Relaxed crystal structures

Er4RuOs (C2/c), relaxed in r2SCAN:
{"group": "C2/c", "cell": {"a": 8.814, "b": 12.662, "c": 6.198, "beta": 124.34}, "sites": [["Er", "8f", 0.1295, 0.178, 0.0947], ["Er", "8f", 0.1938, 0.4397, 0.2635], ["Ru", "4e", 0, 0.0023, 0.25], ["Os", "4e", 0, 0.6346, 0.25]]}

Er5OsGe3 (P63/mcm), relaxed in r2SCAN:
{"group": "P6_3/mcm", "cell": {"a": 8.619, "c": 6.402}, "sites": [["Er", "4d", "1/3", "2/3", 0], ["Er", "6g", 0.2511, 0, 0.25], ["Ge", "6g", 0.598, 0, 0.25], ["Os", "2b", 0, 0, 0]]}

ErOs (Pm-3m), relaxed in r2SCAN:
{"group": "Pm-3m", "cell": {"a": 3.356}, "sites": [["Er", "1a", 0, 0, 0], ["Os", "1b", 0.5, 0.5, 0.5]]}

Er2OsPd (Fm-3m), relaxed in r2SCAN:
{"group": "Fm-3m", "cell": {"a": 6.781}, "sites": [["Er", "8c", 0.25, 0.25, 0.25], ["Os", "4a", 0, 0, 0], ["Pd", "4b", 0.5, 0.5, 0.5]]}

Er2OsPt (Fm-3m), relaxed in r2SCAN:
{"group": "Fm-3m", "cell": {"a": 6.778}, "sites": [["Er", "8c", 0.25, 0.25, 0.25], ["Os", "4a", 0, 0, 0], ["Pt", "4b", 0.5, 0.5, 0.5]]}

ErPt (Pm-3m), relaxed in r2SCAN:
{"group": "Pm-3m", "cell": {"a": 3.436}, "sites": [["Er", "1a", 0, 0, 0], ["Pt", "1b", 0.5, 0.5, 0.5]]}

Er12Os7 (P-3), relaxed in r2SCAN:
{"group": "P-3", "cell": {"a": 7.923, "c": 7.765}, "sites": [["Er", "6g", 0.3816, 0.0904, 0.1274], ["Er", "6g", 0.3909, 0.0936, 0.6238], ["Os", "2d", "1/3", "2/3", 0.1228], ["Os", "2d", "1/3", "2/3", 0.6266], ["Os", "1a", 0, 0, 0], ["Os", "2c", 0, 0, 0.3335]]}

Er8Os5Cu3 (Pm-3m), relaxed in r2SCAN:
{"group": "Pm-3m", "cell": {"a": 6.735}, "sites": [["Er", "8g", 0.2524, 0.2524, 0.2524], ["Os", "1a", 0, 0, 0], ["Os", "3c", 0, 0.5, 0.5], ["Os", "1b", 0.5, 0.5, 0.5], ["Cu", "3d", 0.5, 0, 0]]}

Er8Os5Ag3 (Pm-3m), relaxed in r2SCAN:
{"group": "Pm-3m", "cell": {"a": 6.838}, "sites": [["Er", "8g", 0.2553, 0.2553, 0.2553], ["Os", "1a", 0, 0, 0], ["Os", "3c", 0, 0.5, 0.5], ["Os", "1b", 0.5, 0.5, 0.5], ["Ag", "3d", 0.5, 0, 0]]}

Er5Os3Ag2 (P4/mmm), relaxed in r2SCAN:
{"group": "P4/mmm", "cell": {"a": 3.369, "c": 18.077}, "sites": [["Er", "1a", 0, 0, 0], ["Er", "2g", 0, 0, 0.183], ["Er", "2g", 0, 0, 0.4094], ["Os", "2h", 0.5, 0.5, 0.0964], ["Ag", "2h", 0.5, 0.5, 0.295], ["Os", "1d", 0.5, 0.5, 0.5]]}

Er7Os4Ag3 (P4/mmm), relaxed in r2SCAN:
{"group": "P4/mmm", "cell": {"a": 3.37, "c": 25.455}, "sites": [["Er", "1a", 0, 0, 0], ["Er", "2g", 0, 0, 0.1299], ["Er", "2g", 0, 0, 0.2909], ["Er", "2g", 0, 0, 0.4196], ["Os", "2h", 0.5, 0.5, 0.0685], ["Os", "2h", 0.5, 0.5, 0.3554], ["Ag", "2h", 0.5, 0.5, 0.2096], ["Ag", "1d", 0.5, 0.5, 0.5]]}

Er8Os5Cu3 (P4/mmm), relaxed in r2SCAN:
{"group": "P4/mmm", "cell": {"a": 6.725, "c": 6.765}, "sites": [["Er", "8r", 0.2526, 0.2526, 0.2476], ["Cu", "1a", 0, 0, 0], ["Cu", "1b", 0, 0, 0.5], ["Cu", "1d", 0.5, 0.5, 0.5], ["Os", "1c", 0.5, 0.5, 0], ["Os", "2f", 0, 0.5, 0], ["Os", "2e", 0, 0.5, 0.5]]}

Er8Os5Cu3 (Pmm2), relaxed in r2SCAN:
{"group": "Pmm2", "cell": {"a": 8.315, "b": 4.199, "c": 10.035}, "sites": [["Er", "1a", 0, 0, 0.1415], ["Er", "1c", 0.5, 0, 0.138], ["Er", "1b", 0, 0.5, 0.8408], ["Er", "1d", 0.5, 0.5, 0.8506], ["Er", "2e", 0.2566, 0, 0.6331], ["Er", "2f", 0.2716, 0.5, 0.3478], ["Cu", "1a", 0, 0, 0.4308], ["Os", "1c", 0.5, 0, 0.4249], ["Cu", "1b", 0, 0.5, 0.5495], ["Cu", "1d", 0.5, 0.5, 0.5677], ["Os", "2e", 0.2458, 0, 0.9346], ["Os", "2f", 0.2445, 0.5, 0.0455]]}
